Relaxed structures from a DFT study of these cases:
- an O vacancy near the interface of amorphous HfO2 on amorphous InGaZn4O7
- an O vacancy with added 2 H near the interface of amorphous HfO2 on amorphous InGaZn4O7

They can include metastable forms and reference structures, such as a clean host or a free molecule. Learned potentials proposed many of the starting structures, and made any amorphous part.

A periodic cell (Ga11H2Hf40In11O156Zn44, charge +2), relaxed in HSE06:
264
Lattice="11 0 0 0 11 0 0 0 26.5684" pbc="T T T"
O 4.395 8.62 0.075
O 10.959 7.122 0.541
O 2.961 6.472 0.604
In 1.504 2.528 0.839
O 6.769 8.972 0.907
O 9.724 9.497 0.897
Zn 0.166 10.798 1.042
Zn 7.328 7.109 1.096
O 6.169 5.547 1.315
Zn 5.906 1.815 1.427
Zn 2.857 8.381 1.354
O 1.322 4.486 1.451
O 1.864 9.972 1.491
In 7.987 10.513 1.549
O 5.19 10.996 1.481
Zn 4.405 6.011 1.932
O 10.883 1.592 2.008
Zn 3.342 0.078 2.106
Zn 10.182 7.913 2.18
O 7.816 1.431 2.272
O 2.64 1.867 2.457
Zn 5.532 9.199 2.49
O 5.401 3.237 2.611
Ga 9.309 2.347 2.744
O 8.901 4.107 2.672
Zn 6.921 4.37 2.698
O 8.44 7.216 2.772
O 4.238 7.826 2.803
Zn 1.483 5.17 3.211
O 3.459 5.449 3.617
O 7.08 9.952 3.575
Zn 0.991 1.81 3.708
In 3.73 3.211 3.733
O 0.125 6.504 3.652
O 4.047 10.545 3.937
O 10.26 9.155 3.961
In 9.059 5.669 4.106
Zn 8.193 8.584 4.347
Zn 5.826 0.232 4.403
O 1.721 3.507 4.418
O 9.934 1.836 4.491
Ga 3.705 7.12 4.495
O 7.109 4.843 4.633
O 2.226 8.336 4.685
Zn 10.063 10.915 4.745
Ga 0.425 7.933 4.777
O 5.005 2.049 5.039
O 1.31 0.308 5.105
Ga 2.786 10.063 5.117
Zn 6.334 3.35 5.485
O 8.269 7.166 5.663
O 5.069 7.413 5.677
O 10.022 4.907 5.844
Zn 1.014 4.584 5.926
Zn 9.538 3.014 6.08
Zn 6.516 6.135 6.06
O 8.951 10.449 6.265
O 2.303 5.943 6.368
O 6.1 10.879 6.411
O 0.05 7.847 6.568
Ga 1.166 1.314 6.671
Zn 5.428 9.011 6.719
Zn 4.649 1.245 6.752
O 7.778 2.411 6.814
O 3.52 9.773 6.795
O 5.38 4.529 6.887
O 0.391 2.928 6.956
Ga 7.718 0.527 7.058
In 9.456 6.484 7.284
Zn 10.267 9.488 7.352
O 2.83 1.241 7.461
Zn 3.695 5.207 7.506
Zn 1.887 7.376 7.595
O 0.18 0.196 7.763
O 7.636 5.545 8.019
In 6.606 3.651 8.395
O 6.395 8.331 8.356
Ga 2.744 10.468 8.39
O 5.242 2.043 8.457
O 10.716 5.593 8.73
O 1.678 8.963 8.671
Zn 0.586 3.851 8.751
O 7.673 0.225 8.935
O 2.545 4.131 8.911
O 3.523 6.788 8.904
O 9.594 8.339 8.855
Zn 3.3 2.363 9.134
Zn 4.603 8.316 9.407
Zn 5.719 0.519 9.521
Ga 0.218 0.855 9.484
In 6.656 6.361 9.64
In 7.874 9.214 9.596
O 4.25 10.229 9.556
O 1.997 0.554 9.83
O 10.67 2.512 9.85
O 5.335 4.757 10.099
In 0.381 9.018 10.229
O 7.495 3.305 10.312
Ga 10.264 6.039 10.425
Zn 8.123 1.499 10.545
In 3.34 5.383 10.486
O 10.185 10.677 10.452
O 5.87 7.815 10.837
O 8.437 6.333 10.875
O 3.82 2.135 10.994
O 0.457 7.215 11.154
O 6.35 0.969 11.306
Zn 5.592 2.997 11.344
In 3.4 0.004 11.475
Zn 8.412 4.415 11.603
O 10.39 4.609 11.631
O 8.066 9.338 11.694
Zn 10.691 2.67 11.791
O 1.709 9.722 11.915
O 2.207 4.571 12.092
O 3.675 6.718 12.23
O 9.023 1.606 12.348
Zn 2.084 7.872 12.27
Zn 9.46 10.663 12.253
Zn 2.587 2.649 12.381
Zn 6.497 10.427 12.414
Zn 8.231 7.502 12.52
O 4.709 9.636 12.495
Ga 5.098 7.835 12.562
O 0.915 1.772 12.985
Zn 0.516 5.419 13.05
O 5.161 3.819 13.201
O 3.825 0.92 13.404
O 8.15 4.151 13.504
O 6.531 7.09 13.47
Zn 3.384 5.073 13.628
Zn 1.078 10.798 13.686
O 9.479 6.705 13.802
O 1.362 7.053 13.833
Zn 6.427 5.078 13.909
O 10.191 9.914 13.862
Ga 8.303 2.345 13.967
H 6.774 1.846 14.167
O 6.998 10.124 14.312
O 2.805 3.123 14.404
Zn 10.73 8.054 14.382
Zn 4.089 10.24 14.501
O 10.837 4.266 14.579
Hf 4.644 2.324 14.679
O 4.526 8.201 14.738
O 2.217 9.663 14.843
H 6.495 10.771 14.838
Hf 0.933 2.606 15.007
O 9.503 1.654 15.212
Hf 9.194 5.283 15.262
Hf 2.592 7.681 15.443
O 3.093 5.719 15.455
Hf 8.893 10.314 15.475
O 1.005 0.747 15.58
O 7.159 5.843 15.59
Hf 6.414 7.776 15.618
O 4.943 0.681 15.9
O 8.391 8.41 15.902
O 4.969 3.757 16.08
O 8.147 3.742 16.166
O 0.666 7.936 16.172
O 7.636 0.485 16.543
O 1.726 3.271 16.776
O 10.29 9.935 16.763
Hf 1.371 10.232 16.907
O 9.724 6.033 17.023
O 5.375 6.631 17.041
O 5.897 9.135 17.049
Hf 8.753 2.13 17.248
Hf 3.283 4.611 17.164
O 2.945 8.796 17.157
Hf 6.562 4.705 17.377
Hf 10.241 7.913 17.597
Hf 5.875 0.106 17.677
O 10.22 3.513 18.046
O 1.945 0.696 18.088
Hf 4.459 7.973 18.233
O 10.157 1.026 18.305
O 7.234 2.892 18.319
O 2.931 6.268 18.306
Hf 0.88 2.291 18.519
O 4.847 4.326 18.49
O 7.655 5.806 18.696
O 0.547 9.229 18.696
O 8.793 8.666 18.884
O 7.47 0.308 19.011
O 4.698 9.95 18.961
O 2.292 3.842 19.148
O 0.136 6.641 19.124
O 5.103 1.535 19.197
Hf 9.526 5.102 19.169
Hf 9.315 10.624 19.591
O 5.631 7.461 19.842
Hf 4.184 3.293 20.087
Hf 1.784 5.69 20.068
Hf 7.189 2.029 20.331
Hf 7.662 7.726 20.287
O 8.628 3.65 20.381
O 0.601 2.061 20.518
Hf 1.172 8.946 20.53
Hf 4.384 0.053 20.57
O 2.727 7.582 20.614
O 2.423 10.46 20.65
O 8.956 1.156 20.838
O 10.903 4.694 20.753
O 8.944 6.413 20.913
O 10.841 10.415 21.045
O 5.889 3.47 21.096
O 3.357 1.762 21.174
O 3.486 4.962 21.193
O 8.335 9.536 21.254
O 6.165 0.57 21.449
Hf 9.971 2.772 21.591
Hf 4.695 7.42 21.69
Hf 1.591 0.886 21.886
O 4.734 9.481 21.862
O 10.955 7.972 22.031
O 6.717 8 22.155
O 1.379 5.921 22.306
Hf 10.177 5.916 22.458
O 5.713 5.913 22.634
O 7.832 2.572 22.656
Hf 6.609 10.05 22.705
O 1.661 3.136 22.901
Hf 9.92 9.892 22.873
O 10.824 1.169 22.98
Hf 6.508 4.103 22.975
O 1.531 9.703 22.969
Hf 2.859 4.598 23.124
O 10.27 3.97 23.22
O 8.247 5.512 23.423
O 3.557 7.368 23.355
Hf 1.516 7.677 23.472
O 8.293 10.915 23.529
O 4.578 3.497 23.616
O 2.453 0.941 23.763
O 8.847 8.297 23.779
Hf 7.115 7.109 24.1
O 5.72 0.623 24.238
Hf 0.461 2.49 24.535
O 10.933 6.733 24.472
O 6.076 8.924 24.475
Hf 7.735 1.517 24.638
O 2.42 5.708 24.791
O 10.767 9.711 24.77
Hf 4.066 1.889 24.864
Zn 9.097 4.179 24.905
O 7.153 3.588 24.954
Hf 1.84 10.438 24.98
O 9.506 2.126 25.139
O 5.605 6.136 25.24
O 2.126 8.425 25.275
Hf 3.909 7.164 25.43
O 2.362 2.946 25.535
O 10.948 4.138 25.746
Hf 9.85 8.117 25.652
O 3.653 0.045 25.785
O 8.193 7.018 25.903
O 0.828 0.903 26.032
Hf 5.559 10.198 26.051
O 7.301 0.376 26.282
Zn 5.901 4.418 26.26
O 5.088 2.63 26.39
Hf 1.089 5.651 26.388

A periodic cell (Ga11H2Hf40In11O156Zn44, charge +2), relaxed in HSE06:
264
Lattice="11 0 0 0 11 0 0 0 26.5684" pbc="T T T"
O 4.404 8.627 0.066
O 10.96 7.123 0.539
O 2.963 6.479 0.601
In 1.492 2.537 0.833
O 6.773 8.974 0.905
O 9.726 9.496 0.902
Zn 0.163 10.802 1.034
Zn 7.319 7.107 1.081
O 6.164 5.543 1.313
Zn 2.857 8.385 1.335
Zn 5.904 1.815 1.42
O 1.321 4.494 1.447
O 1.866 9.977 1.472
In 7.985 10.515 1.541
O 5.191 10.996 1.473
Zn 4.397 6.005 1.921
O 10.873 1.593 2.01
Zn 3.344 0.083 2.088
Zn 10.164 7.902 2.17
O 7.807 1.427 2.272
O 2.632 1.865 2.449
Zn 5.528 9.205 2.475
O 5.398 3.224 2.624
Ga 9.298 2.343 2.743
O 8.89 4.102 2.672
Zn 6.911 4.366 2.694
O 8.426 7.204 2.773
O 4.24 7.826 2.789
Zn 1.473 5.167 3.209
O 3.45 5.444 3.61
O 7.071 9.949 3.584
Zn 0.983 1.794 3.697
In 3.718 3.202 3.73
O 0.104 6.492 3.654
O 4.038 10.541 3.929
O 10.228 9.149 3.976
In 9.048 5.657 4.106
Zn 8.165 8.556 4.334
Zn 5.812 0.224 4.412
O 1.707 3.495 4.413
O 9.905 1.827 4.495
Ga 3.7 7.121 4.469
O 7.096 4.832 4.635
O 2.208 8.322 4.657
Zn 10.009 10.909 4.744
Ga 0.406 7.926 4.77
O 1.296 0.298 5.086
O 4.991 2.041 5.052
Ga 2.767 10.051 5.093
Zn 6.318 3.344 5.485
O 8.246 7.15 5.674
O 5.051 7.401 5.668
O 9.999 4.888 5.849
Zn 0.988 4.563 5.917
Zn 9.512 2.995 6.084
Zn 6.493 6.123 6.051
O 8.937 10.477 6.307
O 2.276 5.91 6.375
O 6.076 10.869 6.429
O 0.039 7.833 6.564
Ga 1.162 1.3 6.651
Zn 5.399 9.001 6.71
Zn 4.652 1.253 6.777
O 7.751 2.405 6.846
O 3.473 9.725 6.777
O 0.369 2.901 6.95
O 5.373 4.513 6.902
Ga 7.682 0.524 7.103
In 9.441 6.463 7.29
Zn 10.254 9.476 7.336
O 2.826 1.224 7.442
Zn 3.676 5.181 7.498
Zn 1.876 7.369 7.577
O 0.23 0.15 7.762
O 7.641 5.493 8.061
O 6.378 8.297 8.335
In 6.591 3.621 8.413
Ga 2.702 10.446 8.354
O 5.226 2.014 8.512
Zn 0.576 3.823 8.738
O 10.701 5.563 8.731
O 1.665 8.934 8.693
O 9.563 8.315 8.827
O 2.534 4.092 8.927
O 3.488 6.773 8.874
O 7.624 0.221 8.982
Zn 3.269 2.317 9.165
Zn 4.587 8.282 9.381
Ga 0.214 0.831 9.479
O 4.219 10.192 9.518
Zn 5.68 0.502 9.613
In 7.84 9.198 9.575
In 6.656 6.351 9.653
O 2.011 0.574 9.814
O 10.685 2.491 9.851
O 5.279 4.785 10.085
In 0.305 8.944 10.197
O 7.368 3.24 10.415
Ga 10.247 5.969 10.435
O 10.189 10.65 10.434
In 3.267 5.405 10.466
Zn 7.989 1.431 10.692
O 5.845 7.811 10.825
O 8.425 6.261 10.888
O 3.848 2.072 11.036
O 0.449 7.157 11.144
Zn 5.499 3.187 11.346
In 3.354 10.878 11.407
O 6.307 0.711 11.452
Zn 8.397 4.366 11.64
O 10.38 4.557 11.649
O 8.146 9.231 11.642
Zn 10.685 2.615 11.793
O 1.655 9.708 11.895
O 2.201 4.549 12.11
O 3.625 6.696 12.199
Zn 9.473 10.606 12.236
Zn 2.056 7.873 12.275
O 9.026 1.56 12.385
Zn 2.573 2.648 12.352
Zn 8.235 7.449 12.541
O 4.649 9.564 12.497
Ga 5.067 7.767 12.561
Zn 6.58 10.152 12.562
H 5.105 0.934 12.686
O 0.948 1.726 12.969
Zn 0.505 5.416 13.062
O 5.143 3.857 13.232
O 4.334 0.914 13.306
O 6.507 6.978 13.411
O 8.167 4.128 13.539
Zn 3.398 5.07 13.622
Zn 1.042 10.745 13.713
O 9.483 6.692 13.837
O 1.351 7.061 13.841
O 10.177 9.903 13.87
Ga 8.335 2.336 14.021
Zn 6.457 5.06 13.966
H 6.807 1.826 14.206
O 7.114 9.601 14.334
O 2.855 2.936 14.379
Zn 10.722 8.054 14.406
O 10.879 4.267 14.577
Zn 4.25 10.183 14.585
O 4.542 8.137 14.723
Hf 4.709 2.401 14.819
O 2.32 9.676 14.784
Hf 0.922 2.572 15.019
O 9.587 1.735 15.248
Hf 9.235 5.26 15.306
O 3.067 5.697 15.438
Hf 2.602 7.687 15.437
Hf 8.767 10.247 15.43
O 1.04 0.711 15.55
Hf 6.503 7.839 15.537
O 7.228 5.889 15.604
O 4.806 0.739 15.983
O 5.041 3.857 16.096
O 8.495 8.335 16.103
O 8.149 3.758 16.207
O 0.685 7.997 16.179
O 7.601 0.548 16.442
O 1.756 3.272 16.747
O 10.264 9.981 16.694
Hf 1.351 10.235 16.901
O 5.405 6.649 17.028
O 5.909 9.168 16.99
O 9.798 6.023 17.051
Hf 3.29 4.661 17.201
O 2.954 8.812 17.153
Hf 8.746 2.113 17.289
Hf 6.601 4.788 17.411
Hf 10.16 7.982 17.537
Hf 5.891 0.133 17.641
O 1.947 0.699 18.076
O 10.238 3.522 18.073
Hf 4.511 8.002 18.187
O 10.198 1.042 18.297
O 2.935 6.304 18.298
O 7.263 2.977 18.36
Hf 0.905 2.305 18.514
O 4.866 4.355 18.501
O 7.704 5.898 18.732
O 0.444 9.313 18.684
O 7.559 0.42 18.913
O 8.778 8.709 18.905
O 4.767 9.961 18.942
O 2.316 3.865 19.126
O 5.121 1.55 19.18
Hf 9.578 5.137 19.182
O 0.171 6.713 19.178
Hf 9.365 10.641 19.581
O 5.632 7.472 19.83
Hf 4.2 3.292 20.083
Hf 1.794 5.711 20.081
Hf 7.221 2.065 20.334
Hf 7.676 7.715 20.278
O 8.657 3.69 20.413
Hf 4.396 0.05 20.545
O 0.643 2.055 20.514
Hf 1.146 8.915 20.475
O 2.721 7.587 20.638
O 2.434 10.419 20.615
O 10.947 4.696 20.746
O 8.99 1.177 20.829
O 8.979 6.433 20.935
O 5.896 3.48 21.098
O 10.875 10.421 21.053
O 3.367 1.744 21.165
O 3.499 4.967 21.188
O 8.354 9.56 21.259
O 6.196 0.558 21.399
Hf 10.022 2.782 21.576
Hf 4.704 7.434 21.677
Hf 1.607 0.84 21.875
O 4.744 9.493 21.854
O 10.971 7.998 22.036
O 6.73 8.011 22.14
O 1.389 5.936 22.312
Hf 10.193 5.927 22.477
O 5.729 5.926 22.625
O 7.82 2.565 22.654
Hf 6.629 10.059 22.68
O 1.675 3.166 22.901
Hf 9.925 9.9 22.864
O 10.84 1.175 22.965
Hf 6.522 4.112 22.977
O 1.568 9.731 22.983
Hf 2.878 4.616 23.12
O 10.283 3.976 23.212
O 8.258 5.513 23.433
O 3.574 7.374 23.353
Hf 1.538 7.703 23.458
O 8.301 10.914 23.534
O 4.592 3.509 23.619
O 2.434 0.97 23.773
O 8.864 8.29 23.768
Hf 7.124 7.118 24.088
O 5.727 0.635 24.223
Hf 0.487 2.489 24.518
O 10.952 6.742 24.468
O 6.09 8.933 24.463
Hf 7.744 1.524 24.628
O 2.439 5.712 24.795
O 10.774 9.717 24.767
Hf 4.071 1.9 24.857
Zn 9.112 4.171 24.902
O 7.165 3.592 24.956
Hf 1.847 10.446 24.988
O 9.521 2.127 25.12
O 5.617 6.142 25.236
O 2.132 8.429 25.274
Hf 3.918 7.167 25.424
O 2.374 2.952 25.543
Hf 9.86 8.12 25.641
O 10.964 4.136 25.739
O 3.666 0.051 25.773
O 8.197 7.032 25.899
O 0.831 0.91 26.038
Hf 5.569 10.204 26.032
Zn 5.905 4.421 26.249
O 7.303 0.381 26.277
O 5.093 2.635 26.388
Hf 1.096 5.657 26.377

A periodic cell (Ga11H2Hf40In11O156Zn44, charge +1, net moment 1 μB), relaxed in HSE06:
264
Lattice="11 0 0 0 11 0 0 0 26.5684" pbc="T T T"
O 4.406 8.643 0.12
O 2.966 6.506 0.648
O 10.958 7.136 0.55
In 1.494 2.539 0.851
O 6.796 8.993 0.895
O 9.736 9.523 0.869
Zn 0.187 10.808 1.046
Zn 7.357 7.129 1.108
O 6.187 5.57 1.307
Zn 5.924 1.822 1.41
Zn 2.874 8.403 1.403
O 5.183 0.01 1.489
O 1.324 4.5 1.475
O 1.88 9.993 1.526
In 8.006 10.537 1.545
Zn 4.434 6.042 1.947
O 10.895 1.607 2.008
Zn 3.35 0.102 2.153
Zn 10.197 7.949 2.183
O 7.843 1.46 2.259
O 2.651 1.898 2.474
Zn 5.565 9.208 2.479
O 5.417 3.255 2.583
Ga 9.328 2.381 2.741
O 8.915 4.141 2.685
Zn 6.936 4.392 2.69
O 8.456 7.268 2.787
O 4.277 7.848 2.836
Zn 1.517 5.2 3.224
O 3.495 5.471 3.631
O 7.089 9.985 3.559
Zn 1.014 1.875 3.714
In 3.764 3.236 3.736
O 0.144 6.511 3.672
O 10.316 9.172 3.914
O 4.044 10.584 3.986
In 9.063 5.721 4.115
Zn 5.832 0.246 4.408
O 1.761 3.55 4.441
Zn 8.241 8.685 4.408
O 9.99 1.889 4.474
Ga 3.724 7.139 4.526
O 7.104 4.912 4.609
O 2.241 8.356 4.654
Zn 10.182 10.953 4.678
Ga 0.445 7.949 4.782
O 5.036 2.089 5.039
O 1.325 0.333 5.098
Ga 2.79 10.066 5.153
Zn 6.377 3.395 5.482
O 8.282 7.217 5.683
O 5.075 7.453 5.721
Zn 1.032 4.648 5.925
O 10.041 4.966 5.861
Zn 9.572 3.067 6.059
Zn 6.529 6.179 6.058
O 8.948 10.455 6.078
O 2.326 6.018 6.353
O 6.106 10.891 6.41
O 0.07 7.918 6.576
Ga 1.211 1.34 6.667
O 7.789 2.484 6.705
Zn 4.702 1.297 6.766
Zn 5.408 9.041 6.801
Ga 7.767 0.588 6.937
O 0.425 2.951 6.933
O 5.41 4.57 6.884
O 3.428 9.672 6.854
In 9.466 6.553 7.314
Zn 10.172 9.558 7.314
O 2.876 1.216 7.453
Zn 3.719 5.253 7.474
Zn 1.958 7.502 7.572
O 0.271 0.169 7.752
O 7.649 5.593 8.071
O 5.309 2.067 8.448
In 6.619 3.714 8.422
Ga 2.679 10.478 8.432
O 6.384 8.425 8.462
O 8.138 0.366 8.698
Zn 0.628 3.869 8.725
O 10.702 5.59 8.748
O 9.494 8.399 8.804
O 1.656 8.965 8.808
O 2.595 4.116 8.862
O 3.546 6.826 8.872
Zn 3.291 2.346 9.183
Ga 0.214 0.865 9.466
Zn 4.59 8.357 9.497
In 7.831 9.5 9.637
O 4.165 10.24 9.602
In 6.708 6.507 9.682
Zn 5.507 0.72 9.769
O 10.665 2.54 9.797
O 2.013 0.709 9.866
O 5.379 4.847 10.082
In 0.169 8.928 10.197
Zn 8.247 1.424 10.398
O 7.392 3.167 10.398
In 3.353 5.431 10.435
Ga 10.199 5.942 10.445
O 10.2 10.712 10.454
O 6.834 0.06 10.917
O 4.155 1.945 10.944
O 8.389 6.152 10.942
O 5.778 7.816 10.964
O 0.315 7.178 11.214
Zn 5.575 3.277 11.345
In 3.319 10.862 11.523
Zn 10.782 2.655 11.738
Zn 8.38 4.264 11.688
O 10.383 4.564 11.685
O 8.364 9.041 11.666
O 2.389 4.37 11.926
O 1.581 9.718 11.923
O 3.511 6.726 12.212
O 9.097 1.597 12.27
Zn 1.946 7.886 12.275
Zn 9.452 10.617 12.251
Zn 2.703 2.525 12.384
Zn 6.643 9.929 12.461
Zn 8.181 7.346 12.597
O 4.681 9.612 12.615
Ga 4.968 7.741 12.698
O 0.911 1.816 13.016
Zn 0.081 5.607 13.169
H 5.758 0.898 13.343
O 5.387 3.506 13.269
O 3.573 0.916 13.392
O 6.428 6.847 13.459
O 8.228 4.085 13.616
Zn 2.888 5.19 13.623
H 6.418 1.091 13.695
Zn 1.084 10.828 13.714
O 9.479 6.69 13.932
O 1.324 7.007 13.864
O 10.165 9.947 13.904
Ga 8.506 2.254 13.98
Zn 6.439 4.921 14.036
O 7.109 9.438 14.289
O 2.765 3.217 14.406
Zn 10.729 8.126 14.439
Zn 4.096 10.221 14.551
Hf 4.513 2.336 14.713
O 10.881 4.389 14.71
O 4.476 8.095 14.73
O 2.199 9.597 14.839
Hf 0.851 2.615 15.027
O 9.754 1.925 15.351
Hf 8.686 10.17 15.386
Hf 9.204 5.252 15.466
O 3.008 5.71 15.491
Hf 2.55 7.678 15.529
Hf 6.437 7.774 15.544
O 1.137 0.751 15.56
O 7.191 5.847 15.657
O 4.796 0.672 15.918
O 4.962 3.752 16.093
O 8.458 8.282 16.139
O 0.628 7.928 16.232
O 8.127 3.771 16.315
O 7.592 0.566 16.354
O 10.231 9.977 16.616
O 1.704 3.266 16.796
Hf 1.308 10.275 16.907
O 5.345 6.619 17.045
O 5.886 9.142 16.973
Hf 3.266 4.595 17.172
O 9.78 6.03 17.23
O 2.892 8.813 17.229
Hf 8.736 2.077 17.308
Hf 6.537 4.731 17.445
Hf 5.868 0.11 17.592
Hf 10.1 8.033 17.554
O 1.942 0.707 18.098
O 10.194 3.502 18.152
Hf 4.469 7.967 18.222
O 10.205 1.021 18.287
O 2.926 6.261 18.294
O 7.237 2.943 18.396
Hf 0.889 2.305 18.537
O 4.822 4.302 18.52
O 0.276 9.451 18.692
O 7.576 0.415 18.841
O 7.612 5.835 18.786
O 8.697 8.713 18.908
O 4.772 9.94 18.916
O 5.095 1.517 19.177
O 2.299 3.836 19.169
Hf 9.476 5.09 19.245
O 0.316 6.954 19.355
Hf 9.384 10.619 19.57
O 5.623 7.479 19.847
Hf 4.166 3.251 20.105
Hf 1.833 5.714 20.081
Hf 7.188 2.02 20.322
Hf 7.646 7.729 20.314
Hf 1.068 8.789 20.402
O 0.632 2.029 20.546
O 8.604 3.678 20.464
Hf 4.351 10.998 20.518
O 2.774 7.593 20.601
O 2.399 10.329 20.55
O 10.929 4.714 20.729
O 8.977 1.157 20.809
O 8.986 6.449 20.925
O 5.873 3.429 21.114
O 10.879 10.373 21.073
O 3.327 1.678 21.169
O 3.531 4.992 21.18
O 8.354 9.548 21.269
O 6.173 0.513 21.368
Hf 10.007 2.745 21.593
Hf 4.681 7.434 21.686
Hf 1.582 0.721 21.844
O 4.701 9.488 21.882
O 10.947 8.018 22.082
O 6.704 8.029 22.168
O 1.397 5.982 22.308
Hf 10.216 5.918 22.465
O 5.733 5.916 22.623
O 7.822 2.532 22.669
Hf 6.573 10.082 22.724
O 10.841 1.183 22.949
Hf 9.872 9.883 22.856
O 1.735 3.301 22.989
Hf 6.546 4.104 22.964
O 1.659 9.74 22.996
Hf 2.954 4.723 23.144
O 10.292 3.969 23.201
O 8.267 5.523 23.414
O 3.549 7.301 23.36
Hf 1.518 7.734 23.486
O 8.276 10.911 23.549
O 4.623 3.524 23.63
O 2.364 1.026 23.772
O 8.826 8.303 23.796
Hf 7.11 7.106 24.098
O 5.731 0.612 24.201
Hf 0.547 2.493 24.499
O 10.945 6.738 24.48
O 6.038 8.909 24.491
Hf 7.758 1.54 24.642
O 10.803 9.671 24.721
Hf 4.065 1.919 24.844
Zn 9.148 4.165 24.901
O 2.449 5.717 24.862
O 7.195 3.615 24.952
Hf 1.856 10.461 24.985
O 9.544 2.124 25.098
O 5.597 6.142 25.241
O 2.157 8.445 25.289
Hf 3.914 7.192 25.463
O 2.41 2.926 25.601
Hf 9.851 8.118 25.648
O 3.675 0.054 25.74
O 10.997 4.125 25.747
O 8.197 7.012 25.904
O 0.832 0.899 26.039
Hf 5.567 10.21 26.051
O 7.291 0.403 26.289
Zn 5.921 4.43 26.25
O 5.138 2.622 26.352
Hf 1.098 5.661 26.413
